Relaxed surfaces of Mg4CN4 (Pnma)

Miller indices refer to the conventional cell with roughly a = 10.2 Å, b = 3.2 Å, c = 12.6 Å. A slab's termination, or an adsorbate's site, needn't be the most stable one. Unless it was free, the lattice is the bulk crystal's, which may come from another functional.

A (001) slab (4 C, 16 Mg and 16 N atoms), relaxed in r2SCAN with the first 14 atoms held:
36
Lattice="3.1721 0 0 0 10.1438 0 0 0 26.4694" pbc="T T F"
C 2.379 8.94 11.049
N 0.793 5.268 11.527
N 2.379 9.96 11.744
Mg 0.793 1.472 11.835
Mg 2.379 6.45 12.108
N 2.379 2.599 12.639
Mg 0.793 3.889 13.082
Mg 0.793 8.961 13.387
N 2.379 7.671 13.83
Mg 2.379 1.378 14.362
Mg 0.793 6.544 14.635
N 2.379 4.888 14.725
N 0.793 0.196 14.943
C 2.379 3.869 15.42
Mg 2.379 6.373 7.287
N 0.793 7.482 7.729
Mg 2.379 8.831 8.204
Mg 0.793 3.795 8.415
N 0.793 0.168 8.535
N 2.379 4.89 8.746
C 0.793 1.205 9.156
Mg 0.793 6.347 9.572
N 0.793 2.272 9.806
N 2.379 7.889 10.424
Mg 2.379 3.966 10.802
Mg 2.379 9.038 15.667
N 2.379 2.817 16.045
N 0.793 7.344 16.663
Mg 0.793 1.275 16.897
C 0.793 6.277 17.314
N 2.379 9.962 17.723
N 0.793 5.24 17.935
Mg 0.793 8.867 18.054
Mg 2.379 3.759 18.266
N 0.793 2.41 18.741
Mg 2.379 1.302 19.183

A (210) slab (16 C, 64 Mg and 64 N atoms), relaxed in r2SCAN with the first 64 atoms held:
144
Lattice="11.9643 0 0 0 12.4549 0 0 0 24.9876" pbc="T T F"
N 2.624 8.746 10.51
N 8.606 9.936 10.51
N 5.717 1.623 10.574
N 11.699 4.604 10.574
N 8.797 6.517 10.63
N 5.728 7.633 10.581
N 11.71 11.049 10.581
N 2.815 12.166 10.63
Mg 0.493 0.617 11.048
Mg 3.473 1.714 11.041
Mg 9.455 4.514 11.041
Mg 6.475 5.61 11.048
C 6.582 0.928 11.115
C 0.6 5.299 11.115
C 9.683 7.156 11.183
C 3.7 11.526 11.183
Mg 3.807 6.844 11.25
Mg 0.827 7.941 11.257
Mg 6.809 10.741 11.257
Mg 9.789 11.838 11.25
N 7.467 0.289 11.669
N 10.537 1.406 11.718
N 4.554 4.822 11.718
N 1.485 5.938 11.669
N 10.547 7.851 11.724
N 4.565 10.832 11.724
N 1.676 2.518 11.788
N 7.659 3.709 11.788
Mg 8.693 1.987 12.435
Mg 11.706 2.961 12.449
Mg 5.724 3.266 12.449
Mg 2.711 4.241 12.435
Mg 2.877 9.188 12.539
Mg 8.859 9.494 12.539
Mg 5.889 8.214 12.552
Mg 11.871 10.468 12.552
N 0.942 8.746 13.199
N 6.924 9.936 13.199
N 4.035 1.623 13.263
N 10.017 4.604 13.263
N 7.115 6.517 13.319
N 4.046 7.633 13.27
N 10.028 11.049 13.27
N 1.133 12.166 13.319
Mg 10.775 0.617 13.737
Mg 1.791 1.714 13.73
Mg 7.773 4.514 13.73
Mg 4.793 5.61 13.737
C 4.9 0.928 13.804
C 10.882 5.299 13.804
Mg 2.125 6.844 13.94
C 8.001 7.156 13.873
Mg 11.11 7.941 13.947
Mg 5.127 10.741 13.947
C 2.018 11.526 13.873
Mg 8.107 11.838 13.94
N 5.785 0.289 14.358
N 8.855 1.406 14.407
N 2.872 4.822 14.407
N 11.767 5.938 14.358
N 8.865 7.851 14.414
N 2.883 10.832 14.414
N 11.959 2.518 14.478
N 5.976 3.709 14.478
Mg 6.327 8.917 7.191
Mg 0.344 9.766 7.191
N 1.016 7.814 7.285
N 6.998 10.868 7.285
C 11.957 7.147 7.378
Mg 9.479 8.097 7.389
Mg 3.497 10.586 7.389
C 5.975 11.536 7.378
N 10.889 6.546 7.476
N 4.907 12.136 7.476
N 7.608 7.528 7.871
N 4.449 8.849 7.88
N 10.432 9.833 7.88
N 1.626 11.155 7.871
N 7.252 1.542 8.254
N 1.27 4.685 8.254
Mg 2.123 0.753 8.368
Mg 8.105 5.474 8.368
Mg 2.721 7.9 8.436
Mg 8.703 10.782 8.436
C 8.263 0.926 8.487
Mg 5.152 1.522 8.481
Mg 11.134 4.705 8.481
C 2.281 5.302 8.487
Mg 5.524 6.682 8.584
Mg 11.507 12 8.584
N 9.311 0.305 8.782
N 3.329 5.923 8.782
N 0.32 1.372 9.076
N 3.405 2.352 9.061
N 9.387 3.875 9.061
N 6.303 4.856 9.076
Mg 10.423 2.051 9.581
Mg 1.462 2.972 9.635
Mg 7.444 3.256 9.635
Mg 4.441 4.176 9.581
Mg 7.6 8.17 9.854
Mg 4.543 9.137 9.916
Mg 10.525 9.545 9.916
Mg 1.618 10.512 9.854
Mg 6.983 1.943 15.134
Mg 10.04 2.91 15.071
Mg 4.057 3.318 15.071
Mg 1.001 4.284 15.134
Mg 4.16 8.278 15.406
Mg 1.156 9.199 15.353
Mg 7.138 9.483 15.353
Mg 10.142 10.404 15.406
N 2.298 7.599 15.911
N 11.178 8.579 15.926
N 5.195 10.103 15.926
N 8.28 11.083 15.911
N 5.271 6.532 16.206
N 11.253 12.15 16.206
Mg 9.058 0.455 16.404
Mg 3.076 5.773 16.404
C 6.319 7.153 16.501
Mg 9.43 7.75 16.506
Mg 3.448 10.932 16.506
C 0.337 11.529 16.501
Mg 11.861 1.673 16.551
Mg 5.879 4.555 16.551
Mg 0.495 6.981 16.62
Mg 6.477 11.701 16.62
N 7.33 7.77 16.734
N 1.348 10.913 16.734
N 6.975 1.3 17.117
N 10.133 2.621 17.108
N 4.151 3.606 17.108
N 0.993 4.927 17.117
N 3.693 0.318 17.511
N 9.675 5.909 17.511
C 2.625 0.919 17.61
Mg 5.104 1.869 17.599
Mg 11.086 4.358 17.599
C 8.607 5.308 17.61
N 1.602 1.586 17.702
N 7.584 4.641 17.702
Mg 8.256 2.689 17.797
Mg 2.274 3.538 17.797

A (102) slab (8 C, 32 Mg and 32 N atoms), relaxed in r2SCAN with the first 34 atoms held:
72
Lattice="3.1721 0 0 0 23.8056 0 0 0 27.5092" pbc="T T F"
Mg 2.379 2.9 11.524
Mg 2.379 5.975 11.59
Mg 2.379 8.688 11.791
N 0.793 7.306 11.888
N 2.379 19.316 11.953
N 0.793 22.173 12.402
N 0.793 4.264 12.467
C 0.793 11.378 12.522
N 0.793 12.603 12.524
N 0.793 10.146 12.58
Mg 2.379 14.566 12.665
N 0.793 16.064 12.659
N 2.379 1.191 12.825
Mg 2.379 17.375 12.783
Mg 0.793 20.184 13.005
Mg 2.379 22.877 13.515
C 0.793 4.769 13.593
C 2.379 1.747 13.916
Mg 0.793 7.445 13.994
Mg 2.379 10.138 14.504
N 0.793 5.325 14.684
Mg 0.793 12.947 14.726
Mg 0.793 15.756 14.844
N 2.379 14.258 14.85
N 2.379 20.176 14.929
N 2.379 2.252 15.042
N 2.379 17.719 14.986
C 2.379 18.944 14.987
N 2.379 8.149 15.108
N 0.793 11.006 15.556
N 2.379 23.016 15.622
Mg 0.793 21.634 15.718
Mg 0.793 0.541 15.919
Mg 0.793 3.616 15.985
N 0.793 18.406 8.808
C 0.793 19.602 8.93
Mg 0.793 22.678 8.868
Mg 2.379 1.583 9.256
Mg 0.793 4.499 9.392
N 0.793 20.791 9.358
N 2.379 5.691 9.582
N 2.379 8.862 9.645
C 2.379 10.109 9.636
Mg 0.793 7.312 9.659
N 2.379 11.32 9.718
N 2.379 23.449 9.831
N 0.793 2.462 10.159
Mg 0.793 12.765 10.186
N 2.379 14.25 10.477
Mg 0.793 15.443 10.537
Mg 0.793 18.677 10.847
Mg 2.379 21.418 10.974
Mg 0.793 0.177 11.248
Mg 2.379 6.339 16.262
Mg 0.793 8.904 16.535
Mg 2.379 11.645 16.662
Mg 2.379 14.879 16.972
N 0.793 16.072 17.033
N 2.379 4.055 17.35
Mg 2.379 17.557 17.323
N 0.793 6.873 17.679
N 0.793 19.002 17.792
N 0.793 0.825 17.927
C 0.793 20.213 17.873
N 0.793 21.46 17.865
Mg 2.379 23.01 17.85
Mg 2.379 2.017 18.118
N 2.379 9.531 18.151
Mg 0.793 4.933 18.253
Mg 2.379 7.644 18.642
C 2.379 10.72 18.579
N 2.379 11.916 18.701

A (103) slab (12 C, 48 Mg and 48 N atoms), relaxed in r2SCAN with the first 57 atoms held:
108
Lattice="3.1721 0 0 0 32.8814 0 0 0 28.8516" pbc="T T F"
N 2.379 2.723 11.455
Mg 0.793 6.705 11.546
Mg 0.793 0.763 11.632
N 2.379 32.167 11.88
N 2.379 13.198 12.047
N 0.793 16.09 12.028
N 2.379 18.945 11.991
Mg 0.793 30.853 11.969
Mg 0.793 25.306 12.135
C 0.793 22.6 12.171
Mg 2.379 28.045 12.203
Mg 0.793 14.224 12.945
Mg 2.379 16.964 13.014
C 2.379 19.669 12.978
N 2.379 26.18 13.12
N 0.793 29.071 13.101
Mg 2.379 11.416 13.179
N 0.793 23.324 13.158
N 0.793 10.102 13.268
Mg 2.379 8.625 13.516
Mg 2.379 2.683 13.603
N 0.793 6.665 13.693
Mg 2.379 32.855 13.841
N 0.793 1.335 13.921
C 0.793 5.456 13.889
N 2.379 20.35 14.007
N 0.793 4.249 14.146
Mg 0.793 27.059 14.332
Mg 2.379 29.81 14.273
Mg 0.793 21.848 14.718
Mg 2.379 24.598 14.658
N 2.379 14.527 14.845
N 0.793 31.307 14.984
C 2.379 13.32 15.101
N 2.379 17.441 15.07
Mg 0.793 18.803 15.149
N 2.379 12.111 15.297
Mg 0.793 16.093 15.388
Mg 0.793 10.151 15.474
N 2.379 8.674 15.722
Mg 0.793 7.36 15.812
N 2.379 28.333 15.833
N 2.379 22.586 15.889
N 0.793 25.478 15.871
Mg 0.793 1.812 15.977
Mg 2.379 4.552 16.045
C 0.793 31.988 16.013
Mg 0.793 23.612 16.788
C 2.379 29.057 16.82
N 0.793 5.578 16.944
Mg 2.379 26.352 16.856
N 2.379 2.686 16.962
Mg 2.379 20.804 17.021
N 0.793 32.712 17
N 0.793 19.49 17.111
Mg 2.379 12.071 17.445
Mg 2.379 18.013 17.358
N 2.379 28.506 7.193
C 2.379 27.303 7.353
Mg 0.793 30.009 7.387
N 2.379 31.48 7.508
Mg 0.793 32.683 7.512
N 2.379 26.083 7.607
Mg 0.793 24.558 7.883
Mg 0.793 21.769 8.03
N 2.379 22.982 8.067
Mg 2.379 18.85 8.426
Mg 0.793 16.111 8.499
C 0.793 13.07 9.008
N 0.793 11.868 9.064
N 0.793 19.906 9.085
N 0.793 14.31 9.247
N 2.379 17.03 9.31
N 0.793 0.692 9.409
Mg 2.379 1.848 9.551
Mg 2.379 31.89 9.645
Mg 2.379 26.315 9.734
N 0.793 30.205 9.869
Mg 2.379 23.626 9.996
C 0.793 29 10.047
N 0.793 24.917 10.133
N 0.793 27.79 10.309
Mg 2.379 20.629 10.355
Mg 0.793 17.768 10.654
Mg 2.379 15.156 10.751
Mg 0.793 12.419 11.045
N 2.379 5.172 11.224
N 0.793 21.904 11.158
C 2.379 3.971 11.316
Mg 0.793 9.279 11.288
N 2.379 8.102 11.434
N 0.793 16.259 17.549
N 0.793 10.649 17.601
N 0.793 13.793 17.721
C 0.793 15.011 17.691
N 2.379 29.812 17.777
Mg 2.379 6.29 17.96
Mg 2.379 9.393 17.976
Mg 0.793 3.546 18.058
Mg 2.379 1.099 18.433
Mg 0.793 31.148 18.666
N 2.379 7.699 19.458
N 2.379 32.284 19.657
N 0.793 2.306 19.759
C 2.379 6.59 19.995
N 2.379 5.364 20.184
Mg 0.793 0.283 20.496
Mg 2.379 3.36 20.461
